Relaxed structures: amorphous Ge5Te75Se20

A learned potential made each cell by melting and quenching, and DFT then relaxed it at 0 K.

A cell of the glass, with its volume free (5 Ge, 20 Se and 75 Te atoms), relaxed in r2SCAN+rVV10:
100
Lattice="15.2217 0 0 0 15.2217 0 0 0 15.2217" pbc="T T T"
Te 0.976 5.676 0.117
Te 4.773 3.424 0.158
Se 7.232 8.95 0.374
Te 5.501 14.011 0.41
Te 11.008 7.381 0.749
Te 2.271 13.522 0.801
Te 8.151 0.601 1.076
Te 1.56 9.326 1.206
Te 12.605 0.456 1.425
Se 14.915 13.744 1.466
Te 10.276 2.322 1.658
Te 9.809 12.977 1.736
Te 15.102 3.8 1.858
Te 6.471 4.575 1.95
Te 4.088 10.868 2.163
Te 2.335 6.807 2.337
Te 11.18 10.638 2.609
Se 6.076 12.745 2.645
Se 10.022 6.214 2.775
Te 2.58 3.536 2.878
Te 7.179 8.087 2.983
Se 13.639 7.582 3.471
Ge 0.197 14.736 3.597
Te 2.815 14.831 3.565
Se 4.861 9.026 3.749
Se 14.26 1.497 4.005
Te 5.57 3.103 4.113
Te 7.277 0.082 4.194
Te 15.139 10.871 4.341
Te 9.042 10.955 4.362
Ge 11.733 6.593 4.456
Te 11.365 14.448 4.657
Te 9.576 1.427 4.991
Te 0.373 7.114 5.223
Se 14.449 13.166 5.174
Te 12.194 4.211 5.402
Te 1.704 3.64 5.546
Te 2.38 10.956 5.548
Te 5.735 11.902 5.695
Te 7.029 6.963 5.768
Te 4.625 5.512 5.933
Te 2.973 1.144 6.11
Se 10.591 7.931 6.074
Te 10.209 12.606 6.351
Te 12.428 9.621 6.569
Te 8.056 4.098 6.791
Te 6.534 14.402 6.834
Te 12.65 0.746 6.891
Te 2.901 7.376 7.302
Te 14.337 8 7.641
Te 10.642 4.607 7.688
Te 0.888 15.144 7.672
Te 5.867 10.129 7.789
Se 8.424 10.248 8.072
Te 1.562 11.08 8.234
Te 8.009 1.625 8.282
Te 13.859 12.875 8.809
Te 13.329 3.314 8.856
Te 0.918 3.879 8.869
Te 2.867 13.453 8.859
Te 11.617 14.636 9.073
Te 5.415 1.823 9.232
Se 7.165 6.819 9.572
Se 10.926 8.352 9.819
Te 2.672 6.393 9.897
Ge 8.591 8.721 9.881
Te 1.875 1.645 10.2
Te 4.805 11.568 10.503
Se 6.414 13.565 10.47
Se 3.885 8.56 10.874
Te 9.927 4.734 11.079
Se 14.149 12.113 11.215
Te 11.977 2.835 11.254
Te 5.834 3.581 11.302
Te 10.12 11.938 11.353
Ge 6.048 7.705 11.503
Se 7.603 9.492 11.919
Te 11.284 6.985 11.954
Te 8.973 0.528 12.164
Ge 8.056 13.354 12.234
Te 0.341 13.923 12.423
Te 2.516 3.366 12.459
Te 0.303 8.295 12.46
Se 13.439 0.339 12.565
Te 4.268 14.868 12.662
Se 0.016 3.96 12.867
Te 3.17 12.213 12.904
Se 5.637 6.231 13.331
Te 6.899 2.112 13.552
Te 10.546 10.421 13.613
Te 2.679 9.017 13.892
Te 2.274 0.776 14.281
Te 10.069 3.557 14.31
Te 6.988 12.071 14.27
Te 14.204 2.074 14.415
Se 13.914 8.573 14.364
Te 7.848 6.721 14.596
Te 13.042 11.083 14.599
Te 12.285 5.135 14.848
Te 11.381 13.943 14.834

A cell of the glass, with its volume free (5 Ge, 20 Se and 75 Te atoms), relaxed in r2SCAN+rVV10:
100
Lattice="15.1652 0 0 0 15.1652 0 0 0 15.1652" pbc="T T T"
Ge 10.156 11.701 0.348
Te 7.681 3.513 0.768
Te 0.14 4.776 0.804
Te 10.375 2.835 0.979
Te 5.147 12.919 1.064
Te 4.022 4.103 1.269
Ge 0.788 12.066 1.312
Se 14.255 13.75 1.252
Te 5.257 0.485 1.405
Te 14.14 2.375 1.402
Se 14.827 9.933 1.415
Te 5.229 7.262 1.468
Te 9.255 13.976 1.516
Se 10.685 9.688 1.562
Se 7.545 8.278 1.808
Te 13.425 6.285 2.324
Te 3.885 9.648 2.403
Te 1.233 1.052 2.541
Te 12.851 12.836 3.221
Te 2.418 12.482 3.304
Se 9.926 6.085 3.458
Te 2.787 3.03 3.709
Te 7.851 3.129 3.845
Te 7.634 12.359 3.788
Te 1.624 6.956 3.859
Te 12.414 0.183 4.204
Te 14.989 9.11 4.212
Te 8.014 7.755 4.281
Te 6.451 0.845 4.518
Te 5.71 4.801 4.6
Te 14.422 4.843 4.78
Te 5.102 9.405 4.848
Se 12.246 3.508 5.192
Te 9.478 10.18 5.181
Te 14.838 0.792 5.47
Ge 10.886 5.396 5.545
Te 4.927 13.098 5.496
Te 8.902 14.032 5.628
Te 1.202 11.054 5.674
Te 3.519 7.223 5.88
Se 12.162 7.243 6.354
Se 10.732 12.319 6.489
Te 2.616 1.856 6.773
Se 10.113 8.329 6.941
Te 2.488 13.747 6.991
Se 6.59 1.592 7.203
Se 9.242 4.798 7.153
Se 10.945 0.821 7.268
Te 5.839 4.062 7.3
Te 2.4 4.53 7.537
Te 5.995 11.547 7.507
Te 0.208 8.92 7.618
Te 14.807 4.89 7.822
Te 13.703 0.806 8.145
Te 5.401 7.862 8.564
Te 13.715 12.932 8.592
Te 13.08 10.036 8.687
Te 9.77 11.088 8.839
Te 6.806 13.758 8.972
Te 10.893 4.451 9.15
Se 7.702 7.331 9.433
Te 2.843 12.45 9.363
Te 1.147 1.266 9.476
Te 10.241 1.724 9.486
Te 7.008 2.081 9.973
Te 1.864 8.461 9.961
Te 9.801 13.339 10.448
Te 0.407 4.404 10.643
Te 4.334 2.054 10.748
Te 4.312 4.901 10.73
Te 11.251 7.766 10.729
Te 4.728 13.836 10.912
Te 8.432 9.289 11.026
Te 12.571 13.192 11.107
Te 15.018 7.219 11.277
Se 6.085 10.503 11.341
Se 1.119 14.828 11.572
Te 12.822 1.411 11.84
Te 12.986 4.215 11.863
Te 9.951 5.714 12.282
Te 0.368 11.731 12.498
Te 11.655 10.062 12.686
Te 7.21 14.961 12.83
Te 3.407 7.773 12.915
Te 7.764 3.545 12.991
Te 5.662 5.366 13.124
Te 15.094 0.922 13.469
Te 5.477 9.533 13.614
Te 4.751 1.214 13.822
Te 14.73 9.313 13.75
Se 8.308 11.23 14.082
Se 9.078 7.144 14.26
Se 12.05 12.281 14.29
Te 2.311 12.364 14.367
Te 2.426 3.012 14.481
Ge 11.058 8.414 14.705
Te 10.73 0.465 14.798
Se 12.876 6.916 14.823
Se 1.831 8.384 14.837
Ge 7.321 13.291 14.812

A cell of the glass, with its volume free (5 Ge, 20 Se and 75 Te atoms), relaxed in r2SCAN+rVV10:
100
Lattice="15.2314 0 0 0 15.2314 0 0 0 15.2314" pbc="T T T"
Te 8.48 15.116 0.013
Te 12.781 4.39 0.117
Te 14.525 1.617 0.526
Te 11.987 0.463 0.735
Te 9.801 6.787 0.92
Te 14.49 6.378 1.098
Se 0.445 12.979 1.186
Te 4.283 0.474 1.517
Te 6.752 6.198 1.491
Te 1.244 9.21 1.513
Te 5.343 9.091 1.696
Te 3.351 11.037 1.894
Te 0.573 0.111 2.438
Se 2.912 3.863 2.575
Te 4.045 6.639 2.602
Te 9.758 3.709 2.724
Te 6.632 14.919 2.858
Te 7.095 2.865 3.106
Se 13.204 7.204 3.101
Se 5.731 12.388 3.095
Se 10.898 9.48 3.199
Te 11.415 1.571 3.271
Te 8.583 10.57 3.363
Te 9.779 13.141 3.385
Te 14.98 10.167 3.743
Te 0.457 4.257 3.803
Te 3.95 2.097 4.032
Te 7.905 7.244 3.973
Te 13.645 14.313 4.28
Te 12.735 4.893 4.812
Se 2.313 13.625 4.85
Ge 4.457 12.51 5.165
Te 5.409 6.46 5.286
Ge 1.488 11.421 5.26
Te 0.984 7.748 5.522
Se 3.564 10.289 5.509
Te 11.566 9.864 5.69
Te 7.332 2.135 5.814
Te 11.19 12.742 5.769
Te 1.326 3.558 6.288
Te 14.198 0.796 6.363
Te 12.042 2.558 6.511
Te 7.5 10.747 6.568
Te 9.017 4.03 6.805
Te 13.35 6.811 6.846
Te 8.968 8.206 6.773
Te 2.677 5.931 6.972
Te 6.032 13.493 6.953
Se 0.188 11.574 7.279
Te 7.143 6.139 7.802
Te 9.171 14.678 7.81
Te 0.213 9.102 8.032
Se 4.061 1.692 8.36
Te 11.146 6.467 8.662
Se 12.503 12.469 8.853
Te 11.811 9.9 9.02
Te 6.027 10.856 8.955
Te 3.263 8.864 9.103
Te 7.848 1.454 9.314
Te 3.403 13.015 9.473
Se 0.043 14.779 9.451
Se 0.717 3.534 9.756
Te 5.879 8.16 9.862
Te 10.592 13.667 10.034
Ge 4.361 0.132 10.145
Ge 3.035 2.93 10.144
Se 1.929 7.044 10.347
Te 10.399 3.147 10.454
Se 4.355 4.948 10.482
Te 12.642 4.906 10.557
Te 9.615 10.665 10.785
Te 13.461 0.488 10.925
Te 6.737 4.126 10.926
Se 6.634 15.105 10.906
Te 9.159 7.801 10.985
Te 14.28 10.125 11.027
Te 1.215 13.145 11.097
Se 3.175 1.315 11.865
Te 14.784 2.803 11.902
Te 12.935 8.119 12.529
Ge 1.769 7.832 12.596
Te 7.342 11.952 12.575
Se 0.996 10.043 12.743
Te 11.071 2.046 13.026
Se 9.853 15.029 12.952
Te 7.367 7.725 13.132
Se 0.347 5.989 13.296
Te 5.215 10.065 13.316
Te 6.374 3.163 13.573
Te 2.117 4.078 13.765
Te 10.963 5.78 13.772
Te 3.357 12.11 14.104
Te 14.633 13.285 14.151
Te 4.863 14.343 14.167
Te 4.717 5.231 14.269
Se 3.332 8.092 14.356
Te 12.148 12.048 14.402
Te 9.137 9.091 14.763
Te 12.941 9.496 14.987
Te 8.375 12.34 15.139

A cell of the glass, with its volume free (5 Ge, 20 Se and 75 Te atoms), relaxed in r2SCAN+rVV10:
100
Lattice="15.2178 0 0 0 15.2178 0 0 0 15.2178" pbc="T T T"
Te 13.846 2.015 0.252
Se 13.946 12.62 0.28
Te 7.48 1.4 0.472
Se 2.366 12.29 0.504
Se 0.003 4.105 1.213
Te 10.246 7.554 1.408
Te 8.9 12.542 1.366
Te 12.691 10.87 1.742
Ge 3.022 2.161 1.826
Te 11.638 2.333 1.803
Te 13.534 5.702 2.149
Te 15 9.245 2.194
Se 4.78 3.658 2.346
Se 3.676 15.105 2.319
Te 7.366 10.451 2.446
Te 2.039 6.897 2.668
Te 3.616 11.058 2.871
Te 8.012 5.469 3.157
Te 4.73 7.451 3.161
Te 9.05 14.694 3.245
Se 1.25 2.232 3.491
Se 0.105 13.195 3.511
Ge 1.111 10.995 3.637
Te 11.69 0.265 3.739
Te 6.077 2.124 4.181
Ge 2.646 0.501 4.38
Te 10.601 4.304 4.772
Se 4.444 9.374 4.824
Te 10.637 11.775 4.761
Te 13.131 5.582 4.885
Te 12.081 9.365 4.985
Te 6.188 5.265 5.136
Te 5.691 13.368 5.164
Te 1.181 6.727 5.476
Te 7.598 11.429 5.462
Te 8.77 8.431 5.553
Te 1.204 13.978 5.671
Te 2.405 4.218 5.775
Se 0.542 10.251 5.845
Se 4.238 1.523 5.912
Se 14.007 1.636 5.957
Te 8.149 1.383 6.271
Te 11.674 2.21 6.548
Te 6.629 7.462 6.985
Te 11.387 13.205 7.06
Te 2.549 11.1 7.209
Te 7.947 3.914 7.359
Te 10.915 8.518 7.42
Te 3.893 5.456 7.928
Te 5.257 13.916 7.87
Te 8.973 13.97 8.112
Te 0.143 6.205 8.28
Se 3.118 8.96 8.432
Se 1.734 1.128 8.507
Te 12.067 4.371 8.513
Te 13.926 8.508 8.591
Te 14.799 2.734 8.793
Te 5.787 11.417 8.946
Te 5.617 3.603 9.031
Te 13.033 0.505 9.537
Te 8.87 7.4 9.734
Te 8.363 11.896 10.002
Te 10.058 3.206 10.06
Te 0.297 12.404 10.197
Te 13.129 10.916 10.535
Te 7.318 1.115 10.614
Te 1.621 9.377 10.723
Ge 2.349 0.981 10.782
Se 3.792 14.291 10.875
Te 12.921 6.93 11.037
Te 6.777 8.761 11.03
Te 2.091 6.568 11.054
Te 11.348 12.936 11.107
Te 0.163 3.729 11.344
Se 3.655 2.917 11.432
Te 10.739 8.552 11.518
Te 11.89 1.788 11.623
Te 5.515 6.534 12.29
Te 8.554 14.503 12.315
Te 0.331 0.748 12.41
Ge 5.484 1.676 12.425
Te 4.203 10.611 12.459
Te 0.686 13.17 12.815
Te 0.088 9.72 13.287
Te 4.349 14.713 13.326
Se 10.758 12.352 13.533
Te 12.738 5.689 13.732
Te 1.506 6.535 13.787
Te 6.14 11.879 13.963
Se 6.44 3.112 14.083
Se 9.477 0.883 14.16
Te 10.427 4.273 14.252
Se 5.21 7.386 14.619
Te 3.652 4.945 14.656
Te 8.663 6.368 14.71
Se 2.348 2.496 14.842
Te 2.457 9.985 14.763
Te 7.852 9.875 14.881
Te 12.385 8.371 15.004
Te 11.962 14.134 14.994

A cell of the glass, with its volume free (5 Ge, 20 Se and 75 Te atoms), relaxed in r2SCAN+rVV10:
100
Lattice="15.172 0 0 0 15.172 0 0 0 15.172" pbc="T T T"
Te 6.664 12.597 0.029
Te 3.073 11.989 0.255
Te 3.466 3.153 0.555
Te 14.181 3.286 0.815
Te 7.897 3.817 0.797
Te 4.764 6.114 0.878
Se 12.58 7.542 0.995
Te 2.314 0.611 1.052
Te 8.066 1.061 1.242
Se 3.195 8.118 1.196
Te 1.144 4.934 1.29
Te 13.603 10.454 1.292
Te 14.74 13.085 1.438
Te 4.85 9.887 1.994
Se 8.704 9.632 2.621
Te 8.128 7.137 2.694
Te 10.14 12.924 2.761
Te 11.332 0.321 2.857
Te 4.794 3.863 2.961
Te 14.738 6.931 3.086
Te 11.124 4.987 3.243
Te 13.198 3.127 3.439
Te 0.466 9.68 3.407
Te 7.52 13.31 3.378
Ge 3.213 0.453 3.473
Se 5.358 1.336 3.735
Te 8.79 3.576 3.672
Se 3.589 13.234 3.706
Se 11.823 8.528 4.368
Te 1.951 6.206 4.52
Se 6.258 7.249 4.543
Se 1.514 1.589 4.655
Te 1.481 12.488 4.888
Te 9.691 9.828 4.97
Te 2.574 8.732 5.333
Te 6.418 10.802 5.562
Te 10.641 0.108 5.671
Te 11.376 6.545 6.018
Te 8.264 1.263 6.256
Te 7.559 13.279 6.392
Se 14.106 14.677 6.351
Se 13.418 11.04 6.54
Se 4.735 2.821 6.712
Te 7.169 6.16 6.703
Ge 2.41 2.265 6.763
Se 0.973 4.095 7.281
Te 12.88 1.577 7.35
Te 2.698 12.108 7.431
Se 14.575 7.514 7.493
Te 4.098 14.439 7.589
Se 5.419 9.833 7.685
Se 10.892 8.288 7.914
Ge 13.541 12.964 7.914
Te 1.549 8.753 8.041
Ge 13.036 9.263 8.129
Te 10.779 4.048 8.346
Se 2.054 0.638 8.458
Te 3.501 6.023 8.698
Te 7.263 8.221 8.671
Te 14.877 2.655 9.08
Te 7.939 3.975 9.145
Te 4.805 3.528 9.236
Se 11.591 13.404 9.196
Te 7.275 13.102 9.303
Te 7.658 0.798 9.404
Se 15.118 12.795 9.703
Te 12.251 5.643 10.067
Te 4.93 7.436 10.527
Te 13.074 9.795 10.7
Ge 13.254 13.708 10.914
Te 10.751 1.089 11.112
Te 9.245 6.646 11.074
Te 10.276 9.368 11.29
Te 0.563 8.228 11.429
Te 1.135 4.759 11.452
Te 4.719 11.859 11.489
Te 2.707 13.927 11.506
Te 13.492 1.064 11.58
Te 8.96 12.508 11.839
Te 7.377 10.217 11.892
Te 4.022 1.327 12.245
Te 6.9 0.599 12.266
Se 4.91 4.024 12.373
Te 12.804 4.374 12.463
Te 2.708 6.737 12.666
Te 7.37 3.575 12.853
Te 1.391 2.537 13.019
Te 12.468 12.497 13.113
Te 7.49 6.659 13.311
Te 3.366 10.218 13.322
Te 10.161 1.13 13.829
Te 1.126 13.365 13.774
Te 13.967 7.272 13.996
Te 15.147 9.786 13.995
Te 10.496 4.163 14.28
Te 9.405 12.647 14.747
Te 6.653 9.771 14.869
Se 6.109 0.337 15.043
Te 9.868 7.063 14.965
Te 12.691 14.462 15.167

A cell of the glass, with its volume free (5 Ge, 20 Se and 75 Te atoms), relaxed in r2SCAN+rVV10:
100
Lattice="15.205 0 0 0 15.205 0 0 0 15.205" pbc="T T T"
Te 0.091 6.424 0.143
Te 4.52 0.05 0.201
Ge 9.555 12.257 0.303
Te 9.47 2.581 0.399
Te 0.23 0.958 0.623
Te 13.95 10.838 0.551
Se 6.835 2.045 0.719
Te 2.064 13.908 0.817
Te 4.903 9.083 1.117
Te 2.524 5.627 1.49
Te 7.33 12.869 1.515
Te 13.847 3.811 1.789
Te 9.697 4.807 2.032
Te 5.659 6.153 1.997
Te 11.245 8.079 2.001
Se 11.227 12.219 2.071
Te 2.887 2.992 2.446
Te 2.576 9.993 2.712
Ge 6.907 1.354 2.969
Te 15.032 8.151 3.191
Se 9.022 0.375 3.442
Te 10.27 10.276 3.413
Se 5.183 14.959 3.418
Se 0.46 0.531 3.62
Se 12.728 6.936 3.745
Se 14.719 11.859 3.676
Te 7.419 7.252 3.846
Te 13.642 14.186 3.787
Te 12.78 2.42 3.922
Te 6.393 9.909 3.883
Se 6.52 3.375 4.134
Te 1.351 6.031 4.349
Te 10.453 3.85 4.492
Se 2.67 3.432 4.891
Te 3.667 9.71 5.328
Ge 8.686 0.051 5.769
Te 6.121 14.311 5.808
Ge 0.523 11.845 5.865
Se 2.44 13.286 5.887
Se 7.76 10.669 5.989
Te 1.435 0.453 6.093
Te 5.115 6.653 6.123
Te 10.667 7.344 6.443
Ge 6.564 2.894 6.454
Se 1.207 9.673 6.476
Te 11.902 9.796 6.522
Se 10.513 14.051 6.477
Se 12.789 4.16 7
Se 8.613 1.934 7.228
Te 0.625 6.256 7.153
Te 4.676 1.287 7.33
Se 6.795 5.084 7.328
Te 13.795 12.473 7.504
Te 14.07 0.559 7.565
Te 15.159 3.343 7.73
Te 3.24 6.295 8.242
Te 6.643 10.224 8.229
Te 8.786 7.734 8.498
Te 5.171 12.727 8.626
Te 9.304 12.039 8.92
Te 11.361 0.266 9.019
Te 3.066 3.079 9.131
Te 11.381 3.814 9.162
Te 12.845 9.751 9.158
Te 0.419 13.476 9.389
Te 2.736 9.533 9.752
Se 11.589 13.01 9.813
Te 13.831 6.617 10.338
Te 3.14 0.498 10.385
Te 8.058 15.176 10.477
Te 10.736 8.426 10.579
Te 6.039 5.958 10.74
Te 6.064 3.234 10.759
Te 0.697 11.098 10.887
Te 13.506 3.898 10.966
Te 4.968 12.587 11.343
Te 1.374 6.714 11.378
Te 9.155 10.842 11.404
Se 12.052 1.118 11.501
Te 8.62 2.335 11.77
Te 4.599 9.432 11.845
Se 13.008 8.805 12.401
Te 13.743 14.595 12.37
Te 1.614 1.021 12.625
Te 9.651 5.81 12.637
Te 7.5 13.403 12.561
Te 4.185 6.71 12.721
Te 0.813 4.682 13.205
Te 12.442 11.12 13.426
Te 1.69 12.64 13.467
Se 10.197 13.92 14.006
Te 11.968 6.112 14.113
Te 3.49 2.361 14.236
Te 7.138 8.638 14.308
Te 9.839 9.78 14.493
Te 12.388 3.358 14.62
Te 1.178 10.15 14.646
Te 7.686 5.949 14.772
Te 5.368 11.735 15.145
Te 13.048 14.859 15.059
